Relaxed structures: amorphous Ta62Si23B8Ni7

A learned potential made each cell by melting and quenching, and DFT then relaxed it at 0 K.

A cell of the glass, with its volume free (8 B, 7 Ni, 23 Si and 62 Ta atoms), relaxed in r2SCAN:
100
Lattice="11.6157 0 0 0 11.6157 0 0 0 11.6157" pbc="T T T"
Ta 0.535 2.175 0.205
B 4.921 2.589 0.162
Ta 7.187 2.542 0.386
Si 1.986 4.503 0.686
Ta 4.645 4.919 0.816
Ta 2.914 1.049 0.978
Ta 8.797 9.877 1.035
Si 8.76 7.164 1.225
Ta 5.008 10.824 1.26
Ta 6.219 8.025 1.364
Si 8.98 4.074 1.58
Ta 2.369 6.825 1.737
Ta 11.394 4.711 1.773
Ta 11.229 7.889 1.949
Ni 7.566 0.522 1.976
B 0.815 0.473 2.064
Ta 10.135 1.461 2.084
Si 10.92 10.483 2.429
Ta 4.897 2.806 2.46
Ta 1.907 9.959 2.456
Ta 6.944 5.369 2.562
Ni 0.936 2.406 2.762
Si 4.59 6.512 2.935
Si 6.882 10.178 2.891
Ta 7.829 2.661 3.403
Ta 2.537 4.382 3.382
Ta 4.525 9.212 3.445
Ta 8.229 8.251 3.572
Ta 9.511 5.899 3.663
Ta 2.86 0.633 3.805
Ta 5.715 0.67 3.786
Si 0.527 6.164 3.781
Ta 8.934 11.229 4.146
Ta 0.172 0.243 4.355
Ta 10.869 3.651 4.451
Ta 11.223 8.894 4.469
Si 5.893 4.038 4.594
Ta 2.679 7.415 4.593
Si 1.456 2.56 5.034
Ta 6.082 6.886 4.975
Si 9.19 1.866 5.381
Ta 3.924 2.789 5.553
Si 3.898 5.4 5.566
Ta 6.527 10.282 5.57
Ta 8.145 4.313 5.744
Ta 2.21 9.893 5.673
Si 4.397 0.222 5.943
Ta 1.41 5.095 6.031
Si 4.59 8.798 5.988
Si 8.954 9.242 5.953
Si 8.394 6.891 6.14
Ta 6.737 1.835 6.183
Si 11.003 1.191 6.608
Si 10.383 5.417 6.577
Ta 1.978 0.751 6.913
Ta 0.783 7.649 6.92
Ta 11.184 10.29 6.881
Ni 0.465 3.077 7.124
Ta 5.72 4.894 7.177
Ta 8.59 11.437 7.236
Ta 3.662 7.191 7.638
B 6.245 0.037 7.727
Ta 6.7 8.293 7.691
Ta 9.542 2.967 7.804
B 7.246 3.386 8.01
Ta 4.646 1.793 8.088
Ta 2.889 4.03 8.078
Ta 4.247 10.353 8.086
B 1.877 6.009 8.189
Ta 9.9 7.951 8.16
Ta 8.28 5.497 8.521
Ta 11.478 5.319 8.884
Ta 1.652 9.799 8.921
Ta 10.988 0.713 9.12
Ta 7.647 1.374 9.28
Si 0.684 2.958 9.346
B 11.137 9.996 9.268
Ni 6.566 10.354 9.295
Si 5.722 6.426 9.397
Ni 1.129 7.437 9.419
Ta 2.288 0.754 9.632
B 7.924 3.563 9.706
Ta 5.667 3.754 9.795
Ta 9.041 10.337 9.811
Ta 2.974 6.047 10.367
Ta 7.788 7.928 10.404
Ta 5.03 0.615 10.499
Ta 4.717 8.676 10.47
Ta 3.094 3.078 10.606
Ta 9.899 3.453 10.736
Si 9.779 6.03 10.693
Ta 10.716 8.33 10.863
Si 9.487 0.826 11.324
B 6.649 9.724 11.346
Si 2.967 10.469 11.26
Ta 7.396 5.322 11.363
Ni 7.311 11.608 11.364
Ni 0.468 6.209 11.462
Si 1.706 8.421 11.46
Ta 0.199 10.87 11.559

A cell of the glass, with its volume free (8 B, 7 Ni, 23 Si and 62 Ta atoms), relaxed in r2SCAN:
100
Lattice="11.6111 0 0 0 11.6111 0 0 0 11.6111" pbc="T T T"
Ta 3.635 2.206 0.368
Si 7.246 4.481 0.628
Ta 4.14 6.763 0.592
Ni 9.63 1.789 0.696
Si 2.905 11.287 0.803
Ni 3.002 4.649 0.973
Ta 7.568 9.309 1.009
Ta 10.033 5.305 1.273
Ta 0.741 3.288 1.39
B 9.021 7.39 1.403
Ta 11.015 8.658 1.55
Ta 11.606 0.271 1.564
Si 2.219 8.252 1.625
B 5.835 7.789 1.737
Si 5.095 4.143 1.813
Si 9.335 10.906 1.928
Ta 4.444 9.567 1.979
Si 2.232 1.411 2.296
Ta 7.568 2.82 2.442
Si 6.495 11.335 2.406
Ta 1.315 5.955 2.454
Ta 7.293 6.249 2.603
Si 10.178 2.881 2.707
Ta 4.939 1.636 2.809
Ta 1.963 10.527 3.189
Si 8.708 8.635 3.253
Ta 2.871 3.63 3.419
Ta 4.393 6.483 3.404
Ni 9.466 0.963 3.471
Ta 10.408 6.932 3.806
Si 1.097 8.179 3.77
Ta 6.223 8.729 3.988
Ta 10.894 10.139 4.048
Ni 8.047 10.705 3.957
Ta 0.402 1.458 4.11
Ta 0.003 4.416 4.148
Ta 8.781 4.488 4.323
Ta 5.937 4.141 4.394
Si 2.982 1.113 4.533
Ta 5.191 11.236 4.86
Ta 7.242 1.72 5.022
Ta 3.414 8.951 5.044
Ta 1.842 6.209 5.399
Ta 7.45 6.62 5.407
Si 9.641 0.19 5.612
Si 3.762 4.451 5.616
Ta 10.151 2.754 5.831
Ta 9.011 8.919 5.899
Ta 1.615 2.901 6.01
Ta 4.63 6.765 6.188
Ta 0.373 8.451 6.224
Si 7.408 10.993 6.204
Ta 1.699 11.112 6.244
Ta 10.274 6.041 6.396
B 10.986 10.474 6.526
Ta 4.228 1.94 6.617
B 0.621 4.87 6.731
Ta 6.198 8.933 7.061
Si 4.08 10.685 7.066
Ni 8.375 1.327 7.25
Ta 8.386 4.21 7.291
Ta 5.635 4.48 7.488
B 6.462 6.579 7.451
Ta 11.274 0.921 7.641
Ta 2.897 8.327 7.833
Ta 2.791 4.698 7.931
Si 10.076 8.08 8.104
Ta 9.118 10.581 8.29
Ta 6.19 0.244 8.358
Si 1.878 2.204 8.4
Ta 11.226 3.799 8.429
Ni 8.128 6.923 8.36
Ta 0.587 6.621 8.61
B 9.883 5.857 8.735
Ta 0.401 9.85 8.711
Si 6.857 2.741 8.908
Si 4.809 9.753 9.137
Ta 2.775 11.48 9.168
Ta 5.267 7.13 9.296
Ta 4.266 2.221 9.381
Ta 9.195 1.792 9.584
Ta 7.237 9.173 9.828
Si 2.905 6.372 9.892
Ta 8.474 4.556 10.076
B 10.77 5.449 10.216
Ta 1.761 4.034 10.421
Ta 0.472 1.443 10.467
Ta 4.989 4.544 10.489
Ta 9.747 7.528 10.68
Si 7.716 11.565 10.658
Ni 0.388 8.631 10.846
Ta 3.053 8.921 10.771
Si 10.671 3.504 11.019
Ta 10.102 10.736 10.973
Si 1.083 10.653 11.102
Ta 5.223 11.163 11.328
Ta 7.148 6.847 11.44
Ta 6.513 2.113 11.483
Ta 0.894 6.44 11.545
B 5.454 8.625 11.552

A cell of the glass, with its volume free (8 B, 7 Ni, 23 Si and 62 Ta atoms), relaxed in r2SCAN:
100
Lattice="11.6292 0 0 0 11.6292 0 0 0 11.6292" pbc="T T T"
Ta 0.318 9.643 0.049
Ta 5.67 8.45 0.186
B 8.81 2.179 0.517
B 6.664 10.33 0.543
Ta 7.121 3.825 0.647
Ta 2.981 9.841 0.667
Ta 1.325 0.483 0.816
Si 4.06 0.725 0.793
Ta 6.918 0.85 0.811
Si 0.226 2.813 0.834
Ni 4.551 4.527 0.815
Ta 10.021 0.302 1.183
Ta 2.664 2.921 1.239
Si 10.668 6.285 1.212
Ta 8.126 6.792 1.377
Si 2.587 5.585 1.512
Ta 9.709 3.989 1.644
Si 5.646 6.21 1.566
Ta 10.135 8.809 2.103
Ta 1.074 7.624 2.217
Ni 3.829 7.604 2.173
Ta 5.169 10.409 2.234
Ta 7.763 9.936 2.452
Ta 5.237 2.523 2.652
Ta 8.138 1.954 2.843
Ta 0.691 4.585 2.86
Ta 0.585 10.494 3.084
Ta 3.038 0.411 3.24
Ta 0.088 1.879 3.205
Ni 4.134 5.028 3.19
Ta 7.246 4.896 3.317
Si 2.899 9.315 3.325
B 8.416 7.82 3.646
Ta 10.071 6.146 3.718
Ta 6.008 7.767 3.694
Si 2.68 2.931 3.769
Ta 9.799 11.607 3.978
Si 3.404 6.955 4.375
Ta 6.118 0.333 4.48
Ta 9.501 3.557 4.458
Si 0.892 6.417 4.664
Ni 8.678 9.58 4.841
Ni 4.562 9.847 4.789
Ta 10.844 8.452 4.901
Ta 6.901 2.785 5.365
Ta 1.357 1.158 5.517
Ta 5.387 5.241 5.48
Ta 2.603 4.596 5.645
B 7.906 4.764 5.637
Si 3.561 11.556 5.655
Si 10.551 1.796 5.771
Ta 4.255 2.251 5.843
Ta 1.862 9.697 5.895
B 9.535 5.378 6.025
Ta 7.847 7.01 5.983
Ta 6.804 9.756 6.206
Ta 11.598 4.211 6.307
Ta 11.012 10.861 6.394
Ta 4.58 7.962 6.51
Ta 8.47 0.527 6.591
Ta 1.739 7.233 6.988
B 11.437 8.582 6.978
B 3.71 5.844 7.116
Si 2.059 2.723 7.454
Ta 8.975 3.6 7.509
Ta 4.774 10.819 7.638
Si 6 6.071 7.741
Ta 9.168 9.013 7.704
Ta 6.399 1.634 7.926
Ta 10.718 6.497 7.912
Ta 2.053 0.079 8.03
Ta 11.204 1.58 8.158
Ta 4.539 3.953 8.233
Ta 1.848 5.005 8.547
Si 8.223 6.58 8.562
Si 7.398 10.828 8.671
Si 3.959 6.83 8.837
Ta 6.156 8.479 8.82
Si 4.022 1.379 8.889
Ta 0.189 9.624 8.864
Ni 9.711 11.21 8.864
Si 11.107 4.027 9.081
Si 7.057 3.678 9.447
Ta 3.054 9.259 9.376
Si 1.121 7.318 9.652
Ta 8.326 1.447 10.002
Ta 1.717 2.252 10.129
Si 11.288 0.255 10.389
Ta 5.889 5.775 10.415
B 1.754 11.039 10.361
Ta 5.448 11.141 10.43
Ta 9.102 5.107 10.491
Si 3.346 4.424 10.601
Si 7.828 7.595 10.634
Ta 10.399 7.636 10.7
Ni 10.477 2.609 10.816
Ta 5.141 2.488 10.852
Ta 8.604 9.979 11.09
Ta 0.684 5.108 11.203
Ta 3.211 7.087 11.255

A cell of the glass, with its volume free (8 B, 7 Ni, 23 Si and 62 Ta atoms), relaxed in r2SCAN:
100
Lattice="11.633 0 0 0 11.633 0 0 0 11.633" pbc="T T T"
Si 2.515 0.751 0.007
Ta 0.134 11.358 0.187
Si 1.778 9.049 0.299
Ta 9.705 2.754 0.709
Ta 7.099 4.877 0.725
Ta 4.446 5.516 0.769
Ta 0.038 7.136 0.97
Ni 5.442 2.713 1.06
Ta 7.1 9.822 1.093
Si 7.138 0.94 1.218
Ta 8.822 7.354 1.541
Ta 0.719 2.454 1.612
Si 6.15 7.34 1.601
Ni 3.007 7.62 1.571
B 8.967 4.687 1.826
Si 1.957 5.468 1.784
Ni 3.468 1.105 1.922
Si 4.91 10.978 1.903
Ta 9.583 0.31 1.956
Ta 11.355 9.645 2.405
Ta 2.507 10.076 2.504
Si 5.689 4.198 2.755
Ta 10.957 4.832 2.776
Si 8.836 9.57 2.939
Ta 7.898 2.782 3.033
Ta 3.108 3.325 3.008
Si 5.404 1.777 3.29
Ta 4.151 6.097 3.408
Ta 4.964 8.823 3.438
Ta 7.759 5.752 3.489
Ta 0.994 0.668 3.584
Si 10.449 2.278 3.607
Ta 10.331 7.345 3.791
Ta 1.667 7.535 3.762
Ta 6.881 11.225 3.758
B 0.809 3.131 3.94
Ta 3.866 0.011 4.432
Ta 9.619 11.501 4.572
B 10.121 9.294 4.888
Ta 0.618 9.857 5.034
Ni 4.281 2.447 5.125
B 10.253 5.399 5.086
Ni 8.914 3.686 5.152
Ta 0.945 5.225 5.23
Si 6.099 7.066 5.159
Ta 7.965 8.809 5.222
Si 3.089 9.25 5.189
Si 3.361 4.446 5.284
Ta 6.081 4.473 5.366
Ta 6.638 1.676 5.863
Si 0.067 0.558 5.96
Ta 3.776 6.822 6.029
Ta 1.776 2.476 6.105
Ta 8.329 6.042 6.158
Ta 5.383 9.421 6.313
Si 1.483 7.759 6.414
Si 7.617 11.031 6.419
Ta 10.616 7.571 6.489
Ta 9.445 1.697 6.731
Si 4.192 1.125 6.857
Ta 2.346 11.083 6.977
Ta 10.743 4.281 7.096
Ta 10.073 10.393 7.06
Ta 4.355 3.732 7.467
Ta 7.478 3.71 7.841
Ta 6.059 6.436 7.905
Ni 0.692 9.314 7.945
Ta 7.932 8.855 8.044
Ta 3.314 8.466 8.287
Ta 0.119 0.946 8.432
Si 3.226 5.824 8.438
B 10.371 8.415 8.635
Ta 5.088 10.881 8.586
Ta 7.816 0.595 8.719
Ta 9.134 6.221 8.702
Ta 0.541 6.629 8.701
Si 5.658 1.955 8.82
Ta 1.468 3.886 8.834
B 5.652 8.597 8.831
Ta 3.024 1.581 9.112
Ta 9.946 2.939 9.432
B 10.961 4.908 9.365
Si 10.937 10.404 9.556
B 7.433 5.026 9.875
Ta 2.18 10.537 9.863
Ta 5.135 4.408 10.017
Si 4.667 7.029 10.013
Si 6.94 9.962 10.202
Ni 0.397 8.543 10.278
Si 0.654 2.102 10.655
Ta 7.406 2.641 10.734
Ta 7.025 7.249 10.732
Ta 2.344 6.562 10.847
Ta 9.438 8.612 10.805
Ta 5.234 0.458 11.024
Ta 8.901 11.593 11.027
Ta 9.53 5.398 11.249
Ta 0.426 4.571 11.409
Ta 4.517 9.157 11.489
Ta 2.96 3.277 11.588

A cell of the glass, with its volume free (8 B, 7 Ni, 23 Si and 62 Ta atoms), relaxed in r2SCAN:
100
Lattice="11.5993 0 0 0 11.5993 0 0 0 11.5993" pbc="T T T"
Ta 9.045 3.518 0.056
Ta 0.566 2.482 0.317
Ta 6.956 5.558 0.429
Ta 10.939 11.369 0.429
Si 6.119 2.939 0.465
Si 2.432 4.601 0.486
Si 5.098 11.469 0.474
Ta 10.593 8.438 0.633
Si 8.519 10.09 0.562
Ta 0.025 5.325 0.883
Ta 2.427 0.145 1.028
Ta 3.914 7.019 0.988
Ta 6.166 8.822 1.047
B 2.657 9.268 1.343
Si 1.317 7.545 1.438
Si 9.551 1.517 1.608
Ta 4.651 4.531 1.916
Si 9.133 5.307 1.958
B 5.975 6.68 2.057
Ta 8.355 7.763 2.097
Ta 7.185 0.088 2.421
Ta 7.669 3.015 2.461
Ta 0.834 9.923 2.502
Ta 4.812 1.57 2.583
Ta 2.199 2.883 2.59
Ta 10.814 3.562 2.848
Ta 4.26 10.184 2.769
Ta 0.057 0.861 2.854
Ta 9.594 10.224 3.043
Ta 2.16 5.563 3.26
Ta 11.097 7.624 3.367
Si 2.494 0.454 3.642
Ta 6.928 5.344 3.659
Ta 2.52 8.197 3.678
Ni 6.847 9.463 3.672
Ni 9.275 1.329 3.856
Ta 5.122 7.41 3.926
Ni 9.318 6.045 4.125
Ta 4.449 4.031 4.574
Si 5.683 11.371 4.649
Si 8.574 8.267 4.676
Si 9.023 3.872 4.805
Ta 6.756 2.185 4.99
Ta 0.74 2.096 5.102
Ta 0.047 5.116 5.195
Ta 1.438 10.418 5.443
Si 10.436 9.589 5.485
Ta 8.152 11.019 5.479
B 5.49 5.841 5.568
Ta 3.78 1.486 5.672
B 6.495 4.454 5.706
Si 0.984 7.781 5.764
Ni 4.062 9.152 5.836
Si 6.419 8.92 5.882
Si 9.233 1.761 6.014
Ta 3.248 6.475 5.966
Ni 10.271 7.342 6.019
Ta 7.581 6.418 6.325
Ta 2.239 3.887 6.575
Ta 10.814 0.038 6.993
Si 3.197 11.042 7.145
Ta 10.989 3.292 7.297
Ta 8.075 3.69 7.303
Si 6.026 2.01 7.392
Si 9.748 5.671 7.413
Ta 5.734 10.984 7.362
Ta 5.124 4.592 7.493
Ta 8.514 9.098 7.605
Si 1.373 1.657 7.706
Ta 0.665 6.14 7.81
Ta 11.497 8.912 7.823
Ta 5.387 7.641 7.966
Ta 2.652 8.62 8.127
Ta 8.214 0.792 8.208
Ni 3.166 5.946 8.401
Ta 3.788 2.188 8.55
Si 0.98 10.947 8.752
Ta 7.626 5.838 9.202
B 8.93 2.658 9.473
Ta 1.618 3.857 9.519
Si 5.791 0.922 9.629
Ta 10.934 1.562 9.573
Ta 6.673 3.265 9.634
Ta 10.475 4.632 9.648
Si 10.568 7.375 9.722
B 3.797 7.201 9.823
Ta 9.823 10.281 9.761
Ta 3.398 11.391 9.753
B 1.852 1.665 9.994
Ta 6.678 10.27 10.054
Ta 1.615 6.722 10.433
Ta 4.459 4.924 10.465
Si 5.729 7.262 10.521
Ta 8.125 8.102 10.574
B 1.128 0.294 10.675
Ta 3.975 9.211 11.043
Ta 1.189 9.516 10.965
Ta 8.04 0.935 11.105
Ta 3.622 2.377 11.448
Ni 9.411 6.169 11.418

A cell of the glass, with its volume free (8 B, 7 Ni, 23 Si and 62 Ta atoms), relaxed in r2SCAN:
100
Lattice="11.6244 0 0 0 11.6244 0 0 0 11.6244" pbc="T T T"
Si 2.069 0.924 0.135
Ta 4.24 2.411 0.154
Ta 6.008 9.073 0.197
Ta 11.18 0.624 0.712
Ta 8.958 2.111 0.83
Si 8.491 8.684 0.874
Si 3.226 4.608 0.957
Ta 10.507 5.053 0.969
Ta 3.947 7.077 1.139
Ta 6.168 11.613 1.212
Si 6.521 2.508 1.331
B 3.74 0.607 1.486
Ni 7.92 4.576 1.715
Si 1.101 4.645 1.926
Ta 6.665 6.879 1.877
Ta 10.791 9.585 2.099
Ni 1.439 0.056 2.31
Ta 0.862 7.231 2.352
Ta 2.427 2.473 2.465
Ta 5.181 4.247 2.604
Si 1.755 9.535 2.59
Ta 11.084 2.587 2.665
Ta 9.477 6.984 2.673
Ta 8.966 11.523 2.685
Si 5.328 8.901 2.95
Ni 7.567 9.236 2.865
B 11.217 0.227 3.089
Ni 2.807 5.363 3.324
Ta 4.954 1.717 3.378
Si 9.409 4.501 3.42
Ta 3.797 10.976 3.403
Ta 7.83 2.306 3.499
Si 4.731 6.513 3.622
Si 6.532 11.147 3.778
Ta 0.145 5.079 4.26
Ta 7.05 5.225 4.302
Ta 3.137 8.396 4.359
Si 9.228 8.89 4.412
Si 10.053 1.053 4.651
Ta 1.119 1.325 4.734
Ta 0.042 10.237 4.69
Si 3.516 3.569 4.766
Si 11.342 7.539 4.837
Ta 5.888 7.68 5.515
Ta 9.118 6.314 5.554
Si 2.392 10.719 5.664
Ta 7.535 0.792 5.803
Ta 9.84 3.509 5.806
Ni 9.306 10.644 5.756
Ta 6.124 3.103 5.858
Ta 3.021 6.115 5.878
Ta 5.024 10.438 5.922
Ta 3.637 1.284 6.205
Ta 1.411 3.5 6.45
B 5.822 5.339 6.382
B 7.74 4.575 6.611
Ta 1.469 8.446 6.617
Si 7.435 9.464 6.56
B 3.919 8.277 6.819
Ta 0.085 5.96 7.131
Ta 9.968 8.517 7.122
Ta 10.443 0.859 7.171
Si 0.245 10.456 7.383
Si 1.369 1.093 7.456
Ta 4.048 3.991 7.488
Ni 4.953 6.542 7.736
Si 7.199 7.104 7.683
Ta 8.328 2.557 7.918
Ta 9.164 5.479 8.193
Ta 5.416 1.192 8.269
Ta 2.901 10.456 8.294
Ta 8.127 11.264 8.252
Ta 5.432 9.213 8.508
Ta 11.234 3.182 8.611
Ta 6.557 4.532 8.703
Ta 2.743 7.209 8.675
B 10.252 10.487 8.833
Si 1.662 4.712 8.904
Ta 2.788 2.134 9.257
Ta 0.22 8.705 9.257
B 10.126 7.203 9.358
Ta 8.332 8.721 9.536
Ta 0.553 0.089 9.708
B 5.021 3.084 9.658
Si 9.734 1.327 9.844
Ni 11.188 5.591 9.96
Ta 3.804 4.993 10.148
Ta 5.786 7.013 10.184
Si 6.601 10.903 10.2
Ta 7.003 1.768 10.428
Ta 9.124 3.839 10.365
Si 3.676 8.745 10.568
Ta 4.101 11.281 10.768
Ta 8.356 6.349 11.178
Ta 9.219 10.792 11.151
Ta 1.071 3.369 11.268
Ta 1.558 6.477 11.31
Ta 6.165 4.578 11.493
Ta 10.703 7.799 11.618
Ta 1.383 9.589 11.622
